Relaxed structures: Immm Na2PtO2(001) on P4mm BaTiO3(110)

3 cells of Na2PtO2(001) on 2 of BaTiO3(110), with [110] along [1-10]; the film is strained by +4.8% and +1.5% in the plane and −2.3% along its normal. The learned potential PET-MAD placed the film on the substrate, for up to three pairs of terminations. DFT then relaxed up to 6 Å on each side of the interface, with the rest of the substrate held and the rest of the film rigid, and the same atoms of each slab alone.

The interface (14 Ba, 24 Na, 66 O, 12 Pt and 14 Ti atoms), relaxed in r2SCAN+rVV10:
130
Lattice="0 5.6231 0 -8.0758 0 0 0 0 51.2" pbc="T T F"
O -6.103 1.396 6.856
O -2.065 1.396 6.856
Ba -4.04 5.618 7.878
Ba -0.002 5.618 7.878
O -4.111 2.929 8.039
O -0.073 2.929 8.039
Ti -6.017 2.592 8.12
Ti -1.979 2.592 8.12
O -6.12 4.353 9.363
O -2.082 4.353 9.363
O -6.091 1.456 9.527
O -2.053 1.456 9.527
Ti -5.972 5.542 10.833
Ti -1.935 5.542 10.833
O -4.129 5.612 10.831
O -0.091 5.612 10.831
Ba -8.06 2.79 10.876
Ba -4.022 2.79 10.876
O -6.101 1.406 12.259
O -2.063 1.406 12.259
O -6.101 4.217 12.259
O -2.063 4.217 12.259
Ba -8.063 0 13.665
Ba -4.025 0 13.665
Ti -5.989 2.812 13.665
O -4.123 2.812 13.665
Ti -1.951 2.812 13.665
O -0.085 2.812 13.665
O -6.101 1.406 15.07
O -2.063 1.406 15.07
O -6.101 4.217 15.07
O -2.063 4.217 15.07
Ti -5.989 0 16.476
O -4.123 0 16.476
Ti -1.951 0 16.476
O -0.085 0 16.476
Ba -8.063 2.812 16.476
Ba -4.025 2.812 16.476
O -6.101 1.406 17.882
O -2.063 1.406 17.882
O -6.101 4.217 17.882
O -2.063 4.217 17.882
Ba -8.063 0 19.288
Ba -4.025 0 19.288
Ti -5.989 2.812 19.288
O -4.123 2.812 19.288
Ti -1.951 2.812 19.288
O -0.085 2.812 19.288
O -2.072 1.427 20.694
O -6.107 1.47 20.654
O -2.07 4.225 20.72
O -6.094 4.253 20.738
O -0.104 0.026 22.082
Ba -8.031 2.843 22.075
Ba -4.065 2.809 22.078
Ti -1.926 5.593 22.069
O -4.124 0.032 22.157
Ti -5.985 5.571 22.183
O -6.16 1.542 23.409
O -2.005 1.419 23.479
O -2.047 4.343 23.586
O -6.16 4.431 23.621
Ti -1.932 2.729 24.712
O -4.196 2.937 24.792
Ti -6.005 2.58 24.907
O -0.033 2.952 24.995
Ba -3.925 5.544 25.084
Ba -0.094 0.124 25.239
O -5.937 1.182 26.026
O -2.264 1.874 26.185
Na -4.07 1.84 27.488
Na -1.291 3.196 27.713
O -2.764 5.119 27.744
O -0.043 1.304 27.831
O -5.601 3.458 27.755
Na -6.429 5.508 27.887
Pt -1.435 0.454 29.047
Pt -6.866 2.425 29.047
Pt -4.166 4.298 29.021
O -0.132 1.461 30.34
O -5.556 3.431 30.316
O -2.837 5.19 30.322
Na -4.204 1.475 30.69
Na -1.495 3.33 30.736
Na -6.926 5.22 30.764
Na -1.514 0.528 32.018
Na -6.875 2.418 32.022
Na -4.193 4.292 32.017
O -5.546 0.537 32.399
O -2.857 2.404 32.397
O -0.165 4.278 32.404
Pt -4.201 1.468 33.671
Pt -1.509 3.342 33.671
Pt -6.893 5.217 33.671
O -5.547 0.529 34.951
O -2.855 2.403 34.951
O -0.163 4.277 34.951
Na -1.508 0.53 35.283
Na -6.891 2.404 35.283
Na -4.2 4.278 35.283
Na -4.199 1.466 36.627
Na -1.508 3.341 36.627
Na -6.891 5.215 36.627
O -0.162 1.465 36.96
O -5.546 3.34 36.96
O -2.854 5.214 36.96
Pt -1.509 0.531 38.24
Pt -6.893 2.405 38.24
Pt -4.201 4.28 38.24
O -0.163 1.466 39.52
O -5.547 3.34 39.52
O -2.855 5.215 39.52
Na -4.202 1.465 39.889
Na -1.51 3.339 39.889
Na -6.894 5.214 39.889
Na -1.506 0.53 41.181
Na -6.89 2.404 41.181
Na -4.198 4.279 41.181
O -5.547 0.527 41.595
O -2.855 2.402 41.595
O -0.163 4.276 41.595
Pt -4.21 1.477 42.877
Pt -1.518 3.352 42.877
Pt -6.902 5.226 42.877
O -5.568 0.554 44.128
O -2.876 2.429 44.128
O -0.184 4.303 44.128
Na -1.523 0.558 44.294
Na -6.907 2.433 44.294
Na -4.215 4.307 44.294

The strained slab of Immm Na2PtO2(001) alone (24 Na, 24 O and 12 Pt atoms), relaxed in r2SCAN+rVV10:
60
Lattice="0 5.6231 0 -8.0758 0 0 0 0 30.24" pbc="T T F"
Na -4.23 1.487 6.792
Na -1.538 3.362 6.793
Na -6.922 5.236 6.794
O -0.184 1.495 6.945
O -5.568 3.369 6.946
O -2.876 5.244 6.945
Pt -1.519 0.543 8.205
Pt -6.903 2.417 8.205
Pt -4.211 4.292 8.205
O -0.162 1.464 9.491
O -5.546 3.339 9.491
O -2.854 5.213 9.491
Na -4.203 1.464 9.895
Na -1.51 3.338 9.895
Na -6.894 5.213 9.895
Na -1.508 0.528 11.183
Na -6.892 2.402 11.183
Na -4.2 4.277 11.182
O -5.548 0.526 11.563
O -2.856 2.401 11.563
O -0.164 4.275 11.563
Pt -4.199 1.461 12.835
Pt -1.507 3.335 12.835
Pt -6.891 5.209 12.835
O -5.545 0.521 14.115
O -2.853 2.396 14.115
O -0.161 4.27 14.115
Na -1.506 0.522 14.446
Na -6.89 2.397 14.446
Na -4.198 4.271 14.446
Na -4.198 1.459 15.791
Na -1.506 3.333 15.791
Na -6.89 5.208 15.791
O -0.161 1.458 16.123
O -5.545 3.332 16.123
O -2.853 5.207 16.123
Pt -1.507 0.523 17.403
Pt -6.891 2.398 17.403
Pt -4.199 4.272 17.403
O -0.161 1.458 18.683
O -5.545 3.333 18.683
O -2.853 5.207 18.683
Na -4.2 1.458 19.052
Na -1.508 3.332 19.052
Na -6.892 5.206 19.052
Na -1.504 0.523 20.344
Na -6.888 2.397 20.344
Na -4.196 4.271 20.344
O -5.545 0.52 20.758
O -2.853 2.394 20.758
O -0.162 4.269 20.758
Pt -4.208 1.47 22.041
Pt -1.516 3.344 22.041
Pt -6.9 5.218 22.041
O -5.566 0.547 23.291
O -2.874 2.421 23.291
O -0.182 4.296 23.291
Na -1.522 0.551 23.458
Na -6.906 2.425 23.458
Na -4.214 4.3 23.458
